Relaxed structures from a DFT study of MoCl5 adsorbed on bare Mo(110)

They can include metastable forms and reference structures, such as a clean host or a free molecule. Learned potentials proposed many of the starting structures, and made any amorphous part.

A slab (Cl5Mo65), relaxed in r2SCAN+rVV10 with the first 32 atoms held:
70
Lattice="10.8912 0 0 -3.6304 10.2683 0 0 0 28" pbc="T T F"
Mo 0.908 1.284 5
Mo 3.63 1.284 5
Mo 6.353 1.284 5
Mo 9.076 1.284 5
Mo 0 3.851 5
Mo 2.723 3.851 5
Mo 5.446 3.851 5
Mo 8.168 3.851 5
Mo -0.908 6.418 5
Mo 1.815 6.418 5
Mo 4.538 6.418 5
Mo 7.261 6.418 5
Mo -1.815 8.985 5
Mo 0.908 8.985 5
Mo 3.63 8.985 5
Mo 6.353 8.985 5
Mo 0 0 7.223
Mo 2.723 0 7.223
Mo 5.446 0 7.223
Mo 8.168 0 7.223
Mo -0.908 2.567 7.223
Mo 1.815 2.567 7.223
Mo 4.538 2.567 7.223
Mo 7.261 2.567 7.223
Mo -1.815 5.134 7.223
Mo 0.908 5.134 7.223
Mo 3.63 5.134 7.223
Mo 6.353 5.134 7.223
Mo -2.723 7.701 7.223
Mo 0 7.701 7.223
Mo 2.723 7.701 7.223
Mo 5.446 7.701 7.223
Mo 3.649 1.318 9.421
Mo 6.356 1.291 9.434
Mo 5.449 3.837 9.436
Mo 8.151 3.843 9.421
Mo 2.738 3.86 9.426
Mo 4.548 6.41 9.45
Mo 7.247 6.39 9.445
Mo -1.813 8.973 9.432
Mo 0.909 1.297 9.464
Mo 9.079 1.274 9.468
Mo 0.002 3.85 9.471
Mo -0.921 6.416 9.476
Mo 1.797 6.434 9.483
Mo 0.914 8.993 9.472
Mo 3.624 8.992 9.461
Mo 6.352 8.962 9.455
Mo 2.749 0.052 11.533
Mo 4.517 2.538 11.536
Mo 8.168 -0.001 11.571
Mo 7.262 2.573 11.576
Mo 9.878 2.616 11.59
Mo -1.766 5.123 11.626
Mo 1.01 5.071 11.591
Mo 3.608 5.132 11.57
Mo 6.419 5.104 11.582
Mo 2.819 7.634 11.614
Mo 5.363 7.744 11.624
Mo 1.799 10.263 11.647
Mo -0.001 0.021 11.734
Mo 1.812 2.563 11.672
Mo 8.144 7.765 11.675
Mo -0.071 7.722 11.862
Mo -1.801 9.158 13.432
Cl 6.581 6.681 13.526
Cl 0.237 1.871 13.572
Cl -0.291 5.806 13.563
Cl 1.683 8.61 13.567
Cl -1.802 9.13 15.737

A slab (Cl5Mo65), relaxed in r2SCAN+rVV10 with the first 32 atoms held:
70
Lattice="10.8912 0 0 -3.6304 10.2683 0 0 0 28" pbc="T T F"
Mo 0.908 1.284 5
Mo 3.63 1.284 5
Mo 6.353 1.284 5
Mo 9.076 1.284 5
Mo 0 3.851 5
Mo 2.723 3.851 5
Mo 5.446 3.851 5
Mo 8.168 3.851 5
Mo -0.908 6.418 5
Mo 1.815 6.418 5
Mo 4.538 6.418 5
Mo 7.261 6.418 5
Mo -1.815 8.985 5
Mo 0.908 8.985 5
Mo 3.63 8.985 5
Mo 6.353 8.985 5
Mo 0 0 7.223
Mo 2.723 0 7.223
Mo 5.446 0 7.223
Mo 8.168 0 7.223
Mo -0.908 2.567 7.223
Mo 1.815 2.567 7.223
Mo 4.538 2.567 7.223
Mo 7.261 2.567 7.223
Mo -1.815 5.134 7.223
Mo 0.908 5.134 7.223
Mo 3.63 5.134 7.223
Mo 6.353 5.134 7.223
Mo -2.723 7.701 7.223
Mo 0 7.701 7.223
Mo 2.723 7.701 7.223
Mo 5.446 7.701 7.223
Mo 0.882 1.28 9.435
Mo 6.356 1.263 9.439
Mo 9.081 1.289 9.44
Mo 5.429 3.826 9.431
Mo 8.159 3.841 9.448
Mo 1.819 6.408 9.437
Mo -1.793 9.002 9.427
Mo 0.928 8.985 9.444
Mo 3.605 1.301 9.457
Mo -0.003 3.847 9.46
Mo 2.717 3.858 9.461
Mo -0.904 6.427 9.453
Mo 4.546 6.423 9.466
Mo 7.254 6.424 9.48
Mo 3.646 8.976 9.479
Mo 6.362 8.981 9.477
Mo -0.921 10.263 11.543
Mo 10.865 0.012 11.598
Mo 5.353 0.059 11.58
Mo -0.841 2.545 11.571
Mo 4.602 2.52 11.581
Mo 1.791 2.576 11.642
Mo 7.272 2.578 11.596
Mo -1.789 5.11 11.649
Mo 0.887 5.137 11.562
Mo 6.319 5.123 11.624
Mo 3.563 5.171 11.623
Mo 0.008 7.693 11.59
Mo 2.743 7.664 11.617
Mo 4.55 10.266 11.61
Mo -2.715 7.77 11.654
Mo 5.536 7.639 11.808
Cl 3.324 3.433 13.526
Cl 2.942 9.459 13.487
Mo 7.105 6.531 13.554
Cl 7.609 4.046 13.739
Cl -1.282 6.82 13.722
Cl 5.321 7.722 14.473

A slab (Cl5Mo65), relaxed in r2SCAN+rVV10 with the first 32 atoms held:
70
Lattice="10.8912 0 0 -3.6304 10.2683 0 0 0 28" pbc="T T F"
Mo 0.908 1.284 5
Mo 3.63 1.284 5
Mo 6.353 1.284 5
Mo 9.076 1.284 5
Mo 0 3.851 5
Mo 2.723 3.851 5
Mo 5.446 3.851 5
Mo 8.168 3.851 5
Mo -0.908 6.418 5
Mo 1.815 6.418 5
Mo 4.538 6.418 5
Mo 7.261 6.418 5
Mo -1.815 8.985 5
Mo 0.908 8.985 5
Mo 3.63 8.985 5
Mo 6.353 8.985 5
Mo 0 0 7.223
Mo 2.723 0 7.223
Mo 5.446 0 7.223
Mo 8.168 0 7.223
Mo -0.908 2.567 7.223
Mo 1.815 2.567 7.223
Mo 4.538 2.567 7.223
Mo 7.261 2.567 7.223
Mo -1.815 5.134 7.223
Mo 0.908 5.134 7.223
Mo 3.63 5.134 7.223
Mo 6.353 5.134 7.223
Mo -2.723 7.701 7.223
Mo 0 7.701 7.223
Mo 2.723 7.701 7.223
Mo 5.446 7.701 7.223
Mo 3.629 1.278 9.44
Mo 6.338 1.261 9.428
Mo 9.062 1.27 9.436
Mo 0.008 3.868 9.436
Mo -0.891 6.439 9.428
Mo 1.829 6.435 9.412
Mo -1.81 8.988 9.44
Mo 3.619 8.966 9.412
Mo 0.903 1.286 9.472
Mo 2.734 3.845 9.468
Mo 5.455 3.837 9.5
Mo 8.167 3.852 9.484
Mo 4.562 6.4 9.493
Mo 7.277 6.414 9.5
Mo 0.9 8.99 9.452
Mo 6.362 8.976 9.468
Mo 5.432 0.023 11.548
Mo -0.026 7.706 11.548
Mo 1.859 2.5 11.552
Mo 7.236 2.518 11.629
Mo 0.944 5.126 11.595
Mo -1.778 5.173 11.629
Mo 3.509 5.194 11.606
Mo 2.735 7.693 11.574
Mo 5.349 7.795 11.606
Mo -3.553 10.249 11.551
Mo 4.558 10.236 11.595
Mo -0.899 10.262 11.599
Mo 4.579 2.553 11.656
Mo 9.969 2.578 11.691
Mo -2.696 7.667 11.655
Mo 6.456 5.061 11.896
Mo 8.118 3.886 13.587
Cl 4.607 4.237 13.565
Cl 6.616 7.08 13.565
Cl 8.619 1.411 13.673
Cl -0.273 4.239 13.672
Cl 7.37 4.416 15.706

A slab (Cl5Mo65, net moment 0.6 μB), relaxed in r2SCAN+rVV10 with the first 32 atoms held:
70
Lattice="10.8912 0 0 -3.6304 10.2683 0 0 0 28" pbc="T T F"
Mo 0.908 1.284 5
Mo 3.63 1.284 5
Mo 6.353 1.284 5
Mo 9.076 1.284 5
Mo 0 3.851 5
Mo 2.723 3.851 5
Mo 5.446 3.851 5
Mo 8.168 3.851 5
Mo -0.908 6.418 5
Mo 1.815 6.418 5
Mo 4.538 6.418 5
Mo 7.261 6.418 5
Mo -1.815 8.985 5
Mo 0.908 8.985 5
Mo 3.63 8.985 5
Mo 6.353 8.985 5
Mo 0 0 7.223
Mo 2.723 0 7.223
Mo 5.446 0 7.223
Mo 8.168 0 7.223
Mo -0.908 2.567 7.223
Mo 1.815 2.567 7.223
Mo 4.538 2.567 7.223
Mo 7.261 2.567 7.223
Mo -1.815 5.134 7.223
Mo 0.908 5.134 7.223
Mo 3.63 5.134 7.223
Mo 6.353 5.134 7.223
Mo -2.723 7.701 7.223
Mo 0 7.701 7.223
Mo 2.723 7.701 7.223
Mo 5.446 7.701 7.223
Mo 8.176 3.849 9.448
Mo 5.457 3.861 9.441
Mo 1.82 6.41 9.449
Mo -1.822 8.986 9.448
Mo 0.896 8.973 9.441
Mo 0.915 1.271 9.465
Mo 3.628 1.277 9.454
Mo 6.356 1.29 9.454
Mo 9.069 1.295 9.465
Mo 0.005 3.842 9.454
Mo 2.711 3.857 9.455
Mo -0.91 6.411 9.461
Mo 4.532 6.424 9.451
Mo 7.263 6.424 9.461
Mo 3.641 8.978 9.456
Mo 6.348 8.993 9.454
Mo -0.907 2.572 11.586
Mo 1.781 2.62 11.617
Mo 4.55 2.589 11.566
Mo -1.798 5.13 11.575
Mo 6.359 5.144 11.559
Mo 0.872 5.16 11.59
Mo 3.588 5.184 11.624
Mo -0.004 7.691 11.558
Mo 2.763 7.652 11.627
Mo 5.482 7.675 11.59
Mo 8.151 7.705 11.574
Mo 1.803 10.243 11.57
Mo 4.572 10.213 11.617
Mo 7.26 10.263 11.586
Mo 7.272 2.588 11.704
Mo -0.916 10.247 11.705
Cl 3.362 3.281 13.674
Cl 2.993 9.54 13.671
Mo 4.976 1.273 13.756
Cl 6.934 2.764 14.081
Cl -0.61 10.059 14.086
Cl 4.997 1.264 16.144

A slab (Cl5Mo65), relaxed in rev-vdW-DF2 with the first 32 atoms held:
70
Lattice="10.9054 0 0 -3.6351 10.2817 0 0 0 28.0364" pbc="T T F"
Mo 0.909 1.286 5.007
Mo 3.635 1.286 5.007
Mo 6.361 1.286 5.007
Mo 9.088 1.286 5.007
Mo 0 3.856 5.007
Mo 2.727 3.856 5.007
Mo 5.453 3.856 5.007
Mo 8.179 3.856 5.007
Mo -0.909 6.426 5.007
Mo 1.817 6.426 5.007
Mo 4.544 6.426 5.007
Mo 7.27 6.426 5.007
Mo -1.817 8.997 5.007
Mo 0.909 8.997 5.007
Mo 3.635 8.997 5.007
Mo 6.361 8.997 5.007
Mo 0 0 7.232
Mo 2.727 0 7.232
Mo 5.453 0 7.232
Mo 8.179 0 7.232
Mo -0.909 2.57 7.232
Mo 1.817 2.57 7.232
Mo 4.544 2.57 7.232
Mo 7.27 2.57 7.232
Mo -1.817 5.141 7.232
Mo 0.909 5.141 7.232
Mo 3.635 5.141 7.232
Mo 6.361 5.141 7.232
Mo -2.727 7.711 7.232
Mo 0 7.711 7.232
Mo 2.727 7.711 7.232
Mo 5.453 7.711 7.232
Mo 0.915 1.274 9.473
Mo 3.633 1.278 9.466
Mo 6.364 1.292 9.466
Mo 9.082 1.296 9.473
Mo 0.005 3.848 9.464
Mo 2.716 3.86 9.465
Mo 5.463 3.866 9.452
Mo 8.186 3.853 9.46
Mo -0.912 6.419 9.472
Mo 1.823 6.421 9.461
Mo 4.539 6.43 9.462
Mo 7.274 6.433 9.472
Mo -1.824 8.999 9.459
Mo 0.898 8.985 9.452
Mo 3.645 8.991 9.465
Mo 6.356 9.004 9.464
Mo -0.908 2.575 11.603
Mo 1.774 2.627 11.634
Mo 4.554 2.597 11.586
Mo -1.803 5.138 11.589
Mo 0.872 5.168 11.605
Mo 3.59 5.191 11.638
Mo 6.363 5.152 11.574
Mo -0.002 7.699 11.574
Mo 2.771 7.661 11.639
Mo 5.489 7.683 11.605
Mo 8.165 7.713 11.589
Mo 4.587 10.225 11.634
Mo 1.807 10.254 11.586
Mo 7.269 10.276 11.603
Mo 7.291 2.58 11.707
Mo -0.929 10.271 11.706
Mo 4.994 1.282 13.748
Cl 3.34 3.264 13.686
Cl 3.019 9.58 13.684
Cl 6.935 2.803 14.078
Cl -0.581 10.048 14.08
Cl 5.004 1.284 16.139

A slab (Cl5Mo65), relaxed in vdW-DF2 with the first 32 atoms held:
70
Lattice="11.1831 0 0 -3.7277 10.5435 0 0 0 28.7504" pbc="T T F"
Mo 0.932 1.318 5.134
Mo 3.727 1.318 5.134
Mo 6.523 1.318 5.134
Mo 9.319 1.318 5.134
Mo 0 3.954 5.134
Mo 2.796 3.954 5.134
Mo 5.592 3.954 5.134
Mo 8.387 3.954 5.134
Mo -0.932 6.59 5.134
Mo 1.864 6.59 5.134
Mo 4.66 6.59 5.134
Mo 7.456 6.59 5.134
Mo -1.864 9.226 5.134
Mo 0.932 9.226 5.134
Mo 3.727 9.226 5.134
Mo 6.523 9.226 5.134
Mo 0 0 7.417
Mo 2.796 0 7.417
Mo 5.592 0 7.417
Mo 8.387 0 7.417
Mo -0.932 2.636 7.417
Mo 1.864 2.636 7.417
Mo 4.66 2.636 7.417
Mo 7.456 2.636 7.417
Mo -1.864 5.272 7.417
Mo 0.932 5.272 7.417
Mo 3.727 5.272 7.417
Mo 6.523 5.272 7.417
Mo -2.796 7.907 7.417
Mo 0 7.907 7.417
Mo 2.796 7.907 7.417
Mo 5.592 7.907 7.417
Mo 0.945 1.306 9.724
Mo 3.733 1.305 9.72
Mo 6.518 1.331 9.72
Mo 9.306 1.33 9.724
Mo 0.002 3.945 9.704
Mo 2.791 3.956 9.713
Mo 5.601 3.959 9.7
Mo 8.394 3.952 9.698
Mo -0.934 6.584 9.711
Mo 1.871 6.58 9.702
Mo 4.652 6.599 9.702
Mo 7.457 6.595 9.711
Mo -1.87 9.226 9.698
Mo 0.922 9.22 9.7
Mo 3.732 9.223 9.714
Mo 6.521 9.234 9.704
Mo -0.935 2.647 11.893
Mo 1.813 2.696 11.909
Mo 4.677 2.655 11.92
Mo -1.845 5.272 11.881
Mo 0.888 5.296 11.896
Mo 3.685 5.334 11.931
Mo 6.531 5.287 11.857
Mo 2.838 7.845 11.932
Mo -0.009 7.891 11.856
Mo 5.635 7.883 11.896
Mo 8.367 7.907 11.881
Mo 1.844 10.521 11.922
Mo 4.708 10.483 11.908
Mo 7.457 10.532 11.892
Mo 7.475 2.667 12.02
Mo -0.953 10.511 12.021
Mo 5.118 1.315 14.14
Cl 3.461 3.424 14.103
Cl 3.054 9.747 14.102
Cl 7.228 2.755 14.483
Cl -0.72 10.421 14.484
Cl 5.124 1.309 16.584

A slab (Cl5Mo65), relaxed in rev-vdW-DF2 with the first 32 atoms held:
70
Lattice="10.9054 0 0 -3.6351 10.2817 0 0 0 28.0364" pbc="T T F"
Mo 0.909 1.286 5.007
Mo 3.635 1.286 5.007
Mo 6.361 1.286 5.007
Mo 9.088 1.286 5.007
Mo 0 3.856 5.007
Mo 2.727 3.856 5.007
Mo 5.453 3.856 5.007
Mo 8.179 3.856 5.007
Mo -0.909 6.426 5.007
Mo 1.817 6.426 5.007
Mo 4.544 6.426 5.007
Mo 7.27 6.426 5.007
Mo -1.817 8.997 5.007
Mo 0.909 8.997 5.007
Mo 3.635 8.997 5.007
Mo 6.361 8.997 5.007
Mo 0 0 7.232
Mo 2.727 0 7.232
Mo 5.453 0 7.232
Mo 8.179 0 7.232
Mo -0.909 2.57 7.232
Mo 1.817 2.57 7.232
Mo 4.544 2.57 7.232
Mo 7.27 2.57 7.232
Mo -1.817 5.141 7.232
Mo 0.909 5.141 7.232
Mo 3.635 5.141 7.232
Mo 6.361 5.141 7.232
Mo -2.727 7.711 7.232
Mo 0 7.711 7.232
Mo 2.727 7.711 7.232
Mo 5.453 7.711 7.232
Mo 0.892 1.284 9.434
Mo 6.378 1.286 9.434
Mo -0.015 3.835 9.437
Mo 8.184 3.839 9.434
Mo 1.818 6.426 9.446
Mo 3.65 9.017 9.437
Mo 6.357 9.013 9.434
Mo 3.635 1.285 9.485
Mo 9.088 1.285 9.459
Mo 2.721 3.848 9.479
Mo 5.438 3.866 9.503
Mo -0.914 6.419 9.479
Mo 4.549 6.433 9.479
Mo 7.27 6.426 9.485
Mo -1.803 8.986 9.503
Mo 0.914 9.004 9.479
Mo 10.898 0.005 11.605
Mo 2.613 0.074 11.594
Mo 4.657 2.496 11.594
Mo -0.886 2.602 11.56
Mo 7.278 2.565 11.606
Mo 0.903 5.133 11.588
Mo 6.469 5.059 11.594
Mo 2.732 7.719 11.587
Mo 8.071 7.793 11.594
Mo 4.521 10.25 11.56
Mo 1.822 2.598 11.66
Mo -1.792 5.154 11.66
Mo 5.428 7.698 11.66
Mo 1.813 10.253 11.66
Mo 3.618 5.153 11.864
Mo 0.017 7.699 11.864
Mo 1.818 6.426 13.447
Cl 3.365 3.223 13.575
Cl 5.353 6.035 13.575
Cl -1.718 6.817 13.575
Cl 0.27 9.629 13.575
Cl 1.818 6.426 15.757

A slab (Cl5Mo65), relaxed in vdW-DF2 with the first 32 atoms held:
70
Lattice="11.1831 0 0 -3.7277 10.5435 0 0 0 28.7504" pbc="T T F"
Mo 0.932 1.318 5.134
Mo 3.727 1.318 5.134
Mo 6.523 1.318 5.134
Mo 9.319 1.318 5.134
Mo 0 3.954 5.134
Mo 2.796 3.954 5.134
Mo 5.592 3.954 5.134
Mo 8.387 3.954 5.134
Mo -0.932 6.59 5.134
Mo 1.864 6.59 5.134
Mo 4.66 6.59 5.134
Mo 7.456 6.59 5.134
Mo -1.864 9.226 5.134
Mo 0.932 9.226 5.134
Mo 3.727 9.226 5.134
Mo 6.523 9.226 5.134
Mo 0 0 7.417
Mo 2.796 0 7.417
Mo 5.592 0 7.417
Mo 8.387 0 7.417
Mo -0.932 2.636 7.417
Mo 1.864 2.636 7.417
Mo 4.66 2.636 7.417
Mo 7.456 2.636 7.417
Mo -1.864 5.272 7.417
Mo 0.932 5.272 7.417
Mo 3.727 5.272 7.417
Mo 6.523 5.272 7.417
Mo -2.796 7.907 7.417
Mo 0 7.907 7.417
Mo 2.796 7.907 7.417
Mo 5.592 7.907 7.417
Mo 0.915 1.317 9.675
Mo 3.728 1.318 9.734
Mo 6.54 1.318 9.675
Mo 9.319 1.318 9.698
Mo -0.017 3.93 9.675
Mo 2.788 3.945 9.729
Mo 8.392 3.938 9.675
Mo -0.937 6.58 9.729
Mo 1.864 6.59 9.692
Mo 4.665 6.6 9.729
Mo 7.455 6.59 9.734
Mo 0.94 9.234 9.729
Mo 3.745 9.25 9.674
Mo 6.518 9.241 9.675
Mo 5.577 3.964 9.751
Mo -1.849 9.215 9.75
Mo -0.906 2.673 11.848
Mo 4.633 10.506 11.848
Mo 11.181 0.001 11.898
Mo 2.67 0.079 11.89
Mo 4.786 2.557 11.89
Mo 7.457 2.635 11.899
Mo 6.64 5.179 11.89
Mo 0.929 5.268 11.892
Mo 2.798 7.911 11.892
Mo 8.271 8 11.89
Mo 1.854 2.66 11.956
Mo -1.838 5.27 11.956
Mo 5.566 7.909 11.956
Mo 1.874 10.519 11.956
Mo 3.691 5.297 12.169
Mo 0.036 7.882 12.169
Mo 1.863 6.591 13.803
Cl 3.465 3.251 13.962
Cl 5.545 6.193 13.962
Cl -1.817 6.987 13.962
Cl 0.263 9.928 13.962
Cl 1.862 6.598 16.157
